Relaxed structures: Fm-3m Al(100) on P21212 Pd7Se4(100)

13 cells of Al(100) on 2 of Pd7Se4(100), with [05-1] along [010]; the film is strained by +4.8% and +1.6% in the plane and −3.0% along its normal. The learned potential PET-MAD placed the film on the substrate, for up to three pairs of terminations. DFT then relaxed up to 6 Å on each side of the interface, with the rest of the substrate held and the rest of the film rigid, and the same atoms of each slab alone.

The interface (78 Al, 56 Pd and 32 Se atoms), relaxed in r2SCAN+rVV10:
166
Lattice="0 10.2983 0 -10.6299 0 0 0 0 38.4" pbc="T T F"
Se -6.089 2.088 6.982
Se -0.774 2.088 6.982
Pd -9.741 3.743 7.535
Pd -4.426 3.743 7.535
Se -7.895 5.381 7.777
Se -2.58 5.381 7.777
Pd -7.989 7.931 7.879
Pd -2.674 7.931 7.879
Se -8.841 10.212 8.041
Se -3.526 10.212 8.041
Pd -6.074 10.232 8.171
Pd -0.759 10.232 8.171
Pd -7.834 2.203 8.639
Pd -2.519 2.203 8.639
Pd -9.806 6.326 8.959
Pd -4.491 6.326 8.959
Pd -6.299 4.317 9.35
Pd -0.984 4.317 9.35
Se -6.134 7.984 9.419
Se -0.819 7.984 9.419
Se -9.644 2.951 10.219
Se -4.329 2.951 10.219
Pd -9.691 9.48 10.274
Pd -4.376 9.48 10.274
Pd -6.104 1.398 10.658
Pd -0.789 1.398 10.658
Pd -7.986 7.416 10.942
Pd -2.671 7.416 10.942
Pd -9.727 5.11 11.532
Se -7.102 5.125 11.545
Pd -4.412 5.11 11.532
Se -1.787 5.125 11.545
Se -7.897 0.094 11.59
Se -2.582 0.094 11.59
Pd -8.007 2.821 12.129
Pd -2.692 2.821 12.129
Pd -6.176 8.933 12.408
Pd -0.861 8.933 12.408
Se -9.652 7.416 12.746
Se -4.338 7.416 12.746
Pd -9.838 0.853 12.844
Pd -4.523 0.853 12.844
Pd -6.107 6.002 13.698
Pd -0.792 6.002 13.698
Se -6.292 2.267 13.795
Se -0.977 2.267 13.795
Pd -9.768 3.784 14.133
Pd -4.454 3.784 14.133
Pd -7.938 7.971 14.412
Pd -2.623 7.971 14.412
Se -7.94 5.088 15.035
Se -2.632 5.114 15.002
Se -8.924 10.289 15.036
Pd -6.254 10.289 14.991
Se -3.584 10.286 15.027
Pd -0.913 10.282 15.022
Pd -8.001 2.279 15.614
Pd -2.608 2.292 15.606
Pd -9.738 6.477 15.86
Pd -4.403 6.475 15.903
Se -6.228 8.021 16.134
Se -0.895 8.049 16.171
Pd -6.052 4.139 16.316
Pd -0.762 4.246 16.317
Pd -4.61 9.476 17.232
Pd -9.795 9.399 17.285
Se -4.201 2.812 17.378
Se -9.64 2.931 17.392
Pd -6.141 1.459 17.543
Pd -0.869 1.386 17.593
Pd -7.918 7.413 17.757
Pd -2.552 7.681 17.904
Se -7.935 0.182 18.394
Se -6.888 5.186 18.443
Se -1.869 5.155 18.364
Pd -4.389 5.033 18.513
Se -2.592 10.195 18.45
Se -4.425 7.327 19.429
Se -9.714 7.638 19.375
Pd -6.298 9.008 19.497
Pd -9.149 1.89 19.826
Pd -4.542 0.959 19.861
Pd -2.409 2.875 19.938
Pd -6.541 3.042 19.852
Pd -10.539 4.325 20.07
Pd -0.768 0.312 20.154
Pd -1.336 6.832 20.319
Al -7 0.864 20.837
Al -6.157 5.069 21.051
Al -8.105 8.278 21.141
Al -4.46 3.01 21.422
Al -8.512 3.72 21.495
Al -2.72 0.862 21.613
Al -0.421 2.431 21.557
Al -2.023 4.753 21.57
Al -9.995 6.2 21.683
Al -3.355 7.247 21.714
Pd -5.926 7.323 21.724
Al -9.446 0.229 21.777
Al -1.073 8.82 21.794
Al -5.006 9.684 21.756
Al -7.742 6.144 23.216
Al -4.088 5.208 23.373
Al -6.452 3.587 23.492
Al -7.17 10.138 23.504
Al -2.33 2.887 23.603
Al -10.542 4.399 23.631
Al -1.405 6.78 23.645
Al -9.617 8.388 23.555
Al -0.71 0.58 23.71
Al -4.718 1.371 23.658
Al -8.91 2.134 23.674
Al -3.018 9.278 23.688
Al -5.427 7.777 23.974
Al -8.393 4.156 25.539
Al -5.971 5.638 25.54
Al -7.62 8.068 25.534
Al -9.229 0.133 25.561
Al -2.689 0.965 25.625
Al -6.797 1.755 25.554
Al -0.246 2.526 25.628
Al -4.316 3.349 25.582
Al -1.875 4.869 25.587
Al -10.012 6.461 25.559
Al -3.412 7.234 25.594
Al -1.009 8.847 25.598
Al -5.136 9.751 25.643
Al -0.632 0.548 27.505
Al -4.72 1.34 27.505
Al -8.809 2.132 27.505
Al -2.267 2.924 27.505
Al -6.356 3.716 27.505
Al -10.444 4.509 27.505
Al -3.902 5.301 27.505
Al -7.991 6.093 27.505
Al -1.45 6.885 27.505
Al -5.538 7.677 27.505
Al -9.626 8.47 27.505
Al -3.085 9.262 27.505
Al -7.173 10.054 27.505
Al -9.218 0.151 29.463
Al -2.677 0.943 29.463
Al -6.765 1.735 29.463
Al -0.224 2.527 29.463
Al -4.312 3.32 29.463
Al -8.4 4.112 29.463
Al -1.859 4.904 29.463
Al -5.947 5.696 29.463
Al -10.036 6.488 29.463
Al -3.494 7.281 29.463
Al -7.583 8.073 29.463
Al -1.041 8.865 29.463
Al -5.13 9.657 29.463
Al -0.633 0.546 31.443
Al -4.721 1.338 31.443
Al -8.81 2.13 31.443
Al -2.268 2.922 31.443
Al -6.357 3.714 31.443
Al -10.445 4.507 31.443
Al -3.904 5.299 31.443
Al -7.992 6.091 31.443
Al -1.45 6.883 31.443
Al -5.539 7.675 31.443
Al -9.627 8.467 31.443
Al -3.086 9.26 31.443
Al -7.174 10.052 31.443

The strained slab of Fm-3m Al(100) alone (78 Al atoms), relaxed in r2SCAN+rVV10:
78
Lattice="0 10.2983 0 -10.6299 0 0 0 0 23.04" pbc="T T F"
Al -9.181 0.18 6.7
Al -2.639 0.972 6.7
Al -6.728 1.764 6.7
Al -0.186 2.556 6.7
Al -4.275 3.349 6.7
Al -8.363 4.141 6.7
Al -1.822 4.933 6.7
Al -5.91 5.725 6.7
Al -9.999 6.517 6.7
Al -3.457 7.309 6.7
Al -7.546 8.102 6.7
Al -1.004 8.894 6.7
Al -5.093 9.686 6.7
Al -0.595 0.576 8.64
Al -4.684 1.368 8.64
Al -8.772 2.16 8.64
Al -2.231 2.953 8.64
Al -6.319 3.745 8.64
Al -10.407 4.537 8.64
Al -3.866 5.329 8.64
Al -7.954 6.121 8.64
Al -1.413 6.913 8.64
Al -5.501 7.706 8.64
Al -9.59 8.498 8.64
Al -3.048 9.29 8.64
Al -7.137 10.082 8.64
Al -9.181 0.18 10.563
Al -2.639 0.972 10.563
Al -6.728 1.765 10.563
Al -0.186 2.557 10.563
Al -4.275 3.349 10.563
Al -8.363 4.141 10.563
Al -1.822 4.933 10.563
Al -5.91 5.725 10.563
Al -9.998 6.518 10.563
Al -3.457 7.31 10.563
Al -7.545 8.102 10.563
Al -1.004 8.894 10.563
Al -5.092 9.686 10.563
Al -0.595 0.576 12.504
Al -4.684 1.368 12.504
Al -8.772 2.161 12.504
Al -2.231 2.953 12.504
Al -6.319 3.745 12.504
Al -10.407 4.537 12.504
Al -3.866 5.329 12.504
Al -7.954 6.122 12.504
Al -1.413 6.914 12.504
Al -5.501 7.706 12.504
Al -9.59 8.498 12.504
Al -3.048 9.29 12.504
Al -7.137 10.082 12.504
Al -9.181 0.18 14.462
Al -2.64 0.972 14.462
Al -6.728 1.764 14.462
Al -0.187 2.556 14.462
Al -4.275 3.348 14.462
Al -8.364 4.14 14.462
Al -1.822 4.933 14.462
Al -5.911 5.725 14.462
Al -9.999 6.517 14.462
Al -3.458 7.309 14.462
Al -7.546 8.101 14.462
Al -1.005 8.893 14.462
Al -5.093 9.686 14.462
Al -0.596 0.574 16.442
Al -4.684 1.366 16.442
Al -8.773 2.159 16.442
Al -2.232 2.951 16.442
Al -6.32 3.743 16.442
Al -10.408 4.535 16.442
Al -3.867 5.327 16.442
Al -7.955 6.119 16.442
Al -1.414 6.912 16.442
Al -5.502 7.704 16.442
Al -9.591 8.496 16.442
Al -3.049 9.288 16.442
Al -7.138 10.08 16.442

The interface (78 Al, 56 Pd and 32 Se atoms), relaxed in r2SCAN+rVV10:
166
Lattice="0 10.2983 0 -10.6299 0 0 0 0 38.4" pbc="T T F"
Se -9.733 3.113 7.127
Se -4.418 3.113 7.127
Pd -10.04 9.472 7.223
Pd -4.725 9.472 7.223
Pd -6.117 1.491 7.613
Pd -0.802 1.491 7.613
Pd -8.014 7.507 7.988
Pd -2.699 7.507 7.988
Se -7.916 10.167 8.073
Se -2.601 10.167 8.073
Se -7.079 5.248 8.306
Se -1.764 5.248 8.306
Pd -9.85 5.198 8.417
Pd -4.535 5.198 8.417
Pd -8.054 2.922 8.849
Pd -2.739 2.922 8.849
Pd -6.212 8.997 9.362
Pd -0.897 8.997 9.362
Pd -9.691 0.858 9.597
Pd -4.376 0.858 9.597
Se -9.76 7.422 9.673
Se -4.445 7.422 9.673
Se -6.31 2.204 10.499
Se -0.995 2.204 10.499
Pd -6.249 5.978 10.54
Pd -0.934 5.978 10.54
Pd -9.834 3.746 10.902
Pd -4.519 3.746 10.902
Pd -7.988 8.029 11.245
Pd -2.673 8.029 11.245
Se -8.872 0.046 11.796
Pd -6.232 0.037 11.821
Se -3.557 0.046 11.796
Pd -0.917 0.037 11.821
Se -8.048 5.055 11.849
Se -2.733 5.055 11.849
Pd -7.938 2.328 12.4
Pd -2.623 2.328 12.4
Pd -9.768 6.515 12.679
Pd -4.454 6.515 12.679
Se -6.292 8.031 13.017
Se -0.977 8.031 13.017
Pd -6.107 4.296 13.114
Pd -0.792 4.296 13.114
Pd -9.838 9.445 13.968
Pd -4.523 9.445 13.968
Se -9.652 2.882 14.066
Se -4.338 2.882 14.066
Pd -6.176 1.366 14.404
Pd -0.861 1.366 14.404
Pd -8.007 7.477 14.683
Pd -2.692 7.477 14.683
Se -2.653 0.009 15.282
Se -1.777 5.126 15.275
Pd -9.751 5.189 15.28
Se -6.99 5.204 15.286
Pd -4.377 5.153 15.3
Se -7.871 10.141 15.258
Pd -8.012 2.924 15.862
Pd -2.669 2.866 15.915
Pd -5.976 8.862 16.246
Pd -0.859 8.916 16.152
Pd -9.774 0.893 16.431
Se -9.723 7.335 16.519
Pd -4.509 0.939 16.593
Se -4.079 7.379 16.603
Se -6.368 2.304 17.501
Se -0.826 2.337 17.494
Pd -1.014 5.885 17.519
Pd -5.99 6.15 17.464
Pd -4.559 3.74 17.911
Pd -9.729 3.923 17.877
Pd -2.44 8.227 18.334
Se -8.789 0.166 18.506
Se -3.247 0.256 18.642
Se -8.025 5.459 18.57
Se -6.079 8.532 18.782
Pd -8.46 7.973 18.862
Se -2.815 4.804 19.09
Se -0.654 6.997 19.648
Pd -0.088 9.347 19.557
Pd -7.581 2.042 19.806
Pd -1.395 1.461 19.89
Pd -4.403 6.849 19.911
Pd -5.308 0.423 20.08
Pd -6.154 4.504 20.077
Pd -10.157 3.594 20.621
Al -9.697 1.172 20.85
Pd -8.533 6.02 20.961
Al -1.884 3.419 21.321
Al -9.056 8.441 21.344
Al -3.287 0.986 21.476
Al -5.552 2.52 21.473
Al -4.101 4.943 21.528
Al -2.507 7.364 21.497
Al -6.277 6.546 21.642
Al -4.85 8.831 21.56
Al -7.241 0.269 21.666
Al -7.947 3.722 21.678
Al -1.01 9.82 21.726
Al -0.204 5.735 21.786
Al -10.206 3.526 23.336
Al -9.423 10.194 23.44
Al -3.663 2.93 23.473
Al -2.161 5.342 23.497
Al -8.528 6.146 23.474
Al -0.419 7.803 23.516
Al -6.886 8.521 23.491
Al -2.938 9.296 23.51
Al -5.267 0.58 23.587
Al -1.295 1.4 23.596
Al -6.035 4.489 23.591
Al -4.468 6.89 23.628
Al -7.632 2.102 23.694
Al -10.608 5.687 25.34
Al -8.183 4.165 25.448
Al -8.985 8.102 25.413
Al -7.357 0.124 25.513
Al -3.256 0.976 25.496
Al -9.805 1.765 25.479
Al -5.689 2.543 25.539
Al -1.632 3.379 25.464
Al -4.071 4.913 25.514
Al -6.529 6.513 25.48
Al -2.407 7.31 25.478
Al -4.908 8.886 25.504
Al -0.809 9.697 25.481
Al -5.301 0.573 27.401
Al -1.212 1.365 27.401
Al -7.754 2.157 27.401
Al -3.665 2.949 27.401
Al -10.207 3.741 27.401
Al -6.118 4.533 27.401
Al -2.03 5.326 27.401
Al -8.571 6.118 27.401
Al -4.483 6.91 27.401
Al -0.395 7.702 27.401
Al -6.936 8.494 27.401
Al -2.848 9.287 27.401
Al -9.389 10.079 27.401
Al -7.344 0.176 29.359
Al -3.256 0.968 29.359
Al -9.797 1.76 29.359
Al -5.709 2.552 29.359
Al -1.62 3.345 29.359
Al -8.162 4.137 29.359
Al -4.074 4.929 29.359
Al -10.615 5.721 29.359
Al -6.527 6.513 29.359
Al -2.438 7.305 29.359
Al -8.98 8.098 29.359
Al -4.891 8.89 29.359
Al -0.803 9.682 29.359
Al -5.3 0.571 31.339
Al -1.211 1.363 31.339
Al -7.753 2.155 31.339
Al -3.664 2.947 31.339
Al -10.206 3.739 31.339
Al -6.117 4.531 31.339
Al -2.029 5.324 31.339
Al -8.57 6.116 31.339
Al -4.482 6.908 31.339
Al -0.394 7.7 31.339
Al -6.935 8.492 31.339
Al -2.846 9.284 31.339
Al -9.388 10.077 31.339

The interface (78 Al, 56 Pd and 32 Se atoms), relaxed in r2SCAN+rVV10:
166
Lattice="0 10.2983 0 -10.6299 0 0 0 0 38.4" pbc="T T F"
Pd -6.581 3.692 6.874
Pd -1.266 3.692 6.874
Se -9.395 3.142 7.156
Se -4.08 3.142 7.156
Pd -5.672 1.342 7.756
Pd -0.357 1.342 7.756
Pd -9.623 9.263 7.878
Pd -4.308 9.263 7.878
Pd -7.809 7.279 8.309
Pd -2.494 7.279 8.309
Se -7.725 0.236 8.513
Se -2.41 0.236 8.513
Pd -9.73 5.132 8.671
Pd -4.415 5.132 8.671
Se -6.952 5.098 8.77
Se -1.637 5.098 8.77
Pd -7.917 2.772 9.18
Pd -2.602 2.772 9.18
Pd -6.272 9.031 9.681
Pd -0.958 9.031 9.681
Se -9.697 7.483 9.831
Se -4.382 7.483 9.831
Pd -9.722 0.888 10.053
Pd -4.407 0.888 10.053
Pd -6.092 6.044 10.889
Pd -0.777 6.044 10.889
Se -6.27 2.241 10.963
Se -0.956 2.241 10.963
Pd -9.761 3.783 11.268
Pd -4.446 3.783 11.268
Pd -8.006 7.991 11.572
Pd -2.691 7.991 11.572
Se -8.88 0 12.177
Pd -6.254 0 12.177
Se -3.565 0 12.177
Pd -0.939 0 12.177
Se -7.975 5.149 12.177
Se -2.66 5.149 12.177
Pd -7.938 2.328 12.782
Pd -2.623 2.328 12.782
Pd -9.768 6.515 13.061
Pd -4.454 6.515 13.061
Se -6.292 8.031 13.399
Se -0.977 8.031 13.399
Pd -6.107 4.296 13.497
Pd -0.792 4.296 13.497
Se -9.652 2.882 14.448
Se -4.338 2.882 14.448
Pd -9.838 9.445 14.351
Pd -4.523 9.445 14.351
Pd -6.176 1.366 14.786
Pd -0.861 1.366 14.786
Pd -2.728 7.443 15.044
Pd -8.007 7.458 15.068
Se -1.781 5.119 15.635
Se -7.987 0.02 15.659
Se -2.678 0.021 15.691
Pd -9.697 5.093 15.655
Se -7.033 5.133 15.731
Pd -4.432 5.154 15.69
Pd -8.018 2.823 16.296
Pd -2.711 2.83 16.265
Pd -0.891 8.912 16.449
Pd -6.144 8.985 16.49
Se -9.766 7.321 16.754
Se -4.393 7.379 16.861
Pd -9.893 0.88 16.956
Pd -4.499 0.885 17.052
Pd -0.787 5.858 17.822
Se -1.023 2.237 17.937
Se -6.275 2.252 17.917
Pd -6.163 6.039 18.019
Pd -4.496 3.813 18.195
Pd -8.052 8.108 18.229
Pd -9.754 3.624 18.425
Pd -2.599 7.958 18.409
Se -8.903 0.091 19.125
Se -2.612 4.97 19.124
Pd -6.25 10.221 19.223
Se -7.846 4.777 19.383
Se -3.68 10.08 19.424
Pd -9.576 6.433 19.84
Se -6.36 7.814 19.946
Se -0.748 8.077 19.978
Pd -0.562 1.313 20.282
Pd -7.485 2.135 20.281
Pd -3.133 2.693 20.307
Pd -4.059 6.612 20.345
Al -5.267 2.376 21.601
Al -6.9 0.059 21.7
Al -2.687 0.737 21.706
Al -8.46 7.786 21.694
Al -4.378 8.785 21.664
Al -1.122 3.167 21.828
Al -3.604 4.653 21.803
Al -2.05 7.093 21.836
Al -0.26 9.63 21.844
Al -9.324 1.666 21.86
Al -7.613 4.025 21.857
Al -10.173 5.47 21.944
Al -5.937 6.24 22.014
Al -4.814 0.423 23.617
Al -8.851 9.888 23.649
Al -1.618 5.13 23.73
Al -10.559 7.537 23.729
Al -6.407 8.327 23.686
Al -2.347 9.113 23.692
Al -0.725 1.229 23.846
Al -7.24 1.969 23.79
Al -3.135 2.711 23.763
Al -9.681 3.545 23.796
Al -5.562 4.219 23.767
Al -8.09 5.953 23.763
Al -3.994 6.72 23.838
Al -2.782 0.761 25.7
Al -9.288 1.545 25.723
Al -5.21 2.33 25.725
Al -1.126 3.176 25.729
Al -7.66 3.958 25.705
Al -3.578 4.718 25.725
Al -10.132 5.54 25.676
Al -6.048 6.325 25.689
Al -1.921 7.121 25.703
Al -8.485 7.923 25.667
Al -4.408 8.723 25.669
Al -0.299 9.488 25.695
Al -6.833 10.272 25.674
Al -4.802 0.381 27.63
Al -0.714 1.173 27.63
Al -7.255 1.965 27.63
Al -3.167 2.758 27.63
Al -9.708 3.55 27.63
Al -5.62 4.342 27.63
Al -1.532 5.134 27.63
Al -8.073 5.926 27.63
Al -3.985 6.718 27.63
Al -10.526 7.511 27.63
Al -6.438 8.303 27.63
Al -2.349 9.095 27.63
Al -8.891 9.887 27.63
Al -2.757 0.776 29.588
Al -9.299 1.569 29.588
Al -5.21 2.361 29.588
Al -1.122 3.153 29.588
Al -7.663 3.945 29.588
Al -3.575 4.737 29.588
Al -10.117 5.53 29.588
Al -6.028 6.322 29.588
Al -1.94 7.114 29.588
Al -8.481 7.906 29.588
Al -4.393 8.698 29.588
Al -0.304 9.49 29.588
Al -6.846 10.283 29.588
Al -4.801 0.379 31.568
Al -0.713 1.171 31.568
Al -7.254 1.963 31.568
Al -3.166 2.756 31.568
Al -9.707 3.548 31.568
Al -5.619 4.34 31.568
Al -1.53 5.132 31.568
Al -8.072 5.924 31.568
Al -3.984 6.716 31.568
Al -10.525 7.509 31.568
Al -6.437 8.301 31.568
Al -2.348 9.093 31.568
Al -8.89 9.885 31.568

The slab of P21212 Pd7Se4(100) alone (56 Pd and 32 Se atoms), relaxed in r2SCAN+rVV10:
88
Lattice="0 10.2983 0 -10.6299 0 0 0 0 26.88" pbc="T T F"
Pd -6.581 3.692 6.764
Pd -1.266 3.692 6.764
Se -9.395 3.142 7.047
Se -4.08 3.142 7.047
Pd -5.672 1.342 7.647
Pd -0.357 1.342 7.647
Pd -9.623 9.263 7.769
Pd -4.308 9.263 7.769
Pd -7.809 7.279 8.2
Pd -2.494 7.279 8.2
Se -7.725 0.236 8.404
Se -2.41 0.236 8.404
Pd -9.73 5.132 8.561
Pd -4.415 5.132 8.561
Se -6.952 5.098 8.661
Se -1.637 5.098 8.661
Pd -7.917 2.772 9.071
Pd -2.602 2.772 9.071
Pd -6.272 9.031 9.572
Pd -0.958 9.031 9.572
Se -9.697 7.483 9.722
Se -4.382 7.483 9.722
Pd -9.722 0.888 9.944
Pd -4.407 0.888 9.944
Pd -6.092 6.044 10.78
Pd -0.777 6.044 10.78
Se -6.27 2.241 10.854
Se -0.956 2.241 10.854
Pd -9.761 3.783 11.159
Pd -4.446 3.783 11.159
Pd -8.006 7.991 11.463
Pd -2.691 7.991 11.463
Se -8.88 0 12.068
Pd -6.254 0 12.068
Se -3.565 0 12.068
Pd -0.939 0 12.068
Se -7.975 5.149 12.068
Se -2.66 5.149 12.068
Pd -7.938 2.328 12.673
Pd -2.623 2.328 12.673
Pd -9.768 6.515 12.952
Pd -4.454 6.515 12.952
Se -6.292 8.031 13.29
Se -0.977 8.031 13.29
Pd -6.107 4.296 13.388
Pd -0.792 4.296 13.388
Pd -9.838 9.445 14.241
Pd -4.523 9.445 14.241
Se -9.652 2.882 14.339
Se -4.338 2.882 14.339
Pd -6.176 1.366 14.677
Pd -0.861 1.366 14.677
Pd -8.034 7.448 14.957
Pd -2.719 7.448 14.957
Se -7.92 10.24 15.492
Se -2.605 10.241 15.492
Pd -9.723 5.173 15.579
Se -7.086 5.152 15.585
Pd -4.408 5.173 15.579
Se -1.771 5.152 15.586
Pd -7.993 2.837 16.166
Pd -2.678 2.838 16.165
Pd -6.169 8.889 16.423
Pd -0.854 8.889 16.423
Pd -9.741 0.801 16.801
Pd -4.426 0.802 16.801
Se -9.662 7.366 16.826
Se -4.347 7.366 16.826
Se -6.157 2.312 17.713
Se -0.842 2.312 17.713
Pd -6.214 5.962 17.784
Pd -0.899 5.962 17.785
Pd -9.765 3.922 18.161
Pd -4.45 3.922 18.161
Pd -7.873 7.998 18.458
Pd -2.558 7.998 18.458
Pd -6.065 10.297 18.899
Pd -0.75 10.297 18.899
Se -8.83 0.025 18.999
Se -3.515 0.025 18.999
Pd -7.979 2.309 19.294
Pd -2.664 2.309 19.294
Se -7.864 4.906 19.32
Se -2.549 4.906 19.321
Pd -9.732 6.511 19.65
Pd -4.417 6.51 19.649
Se -6.12 8.165 20.113
Se -0.806 8.165 20.113
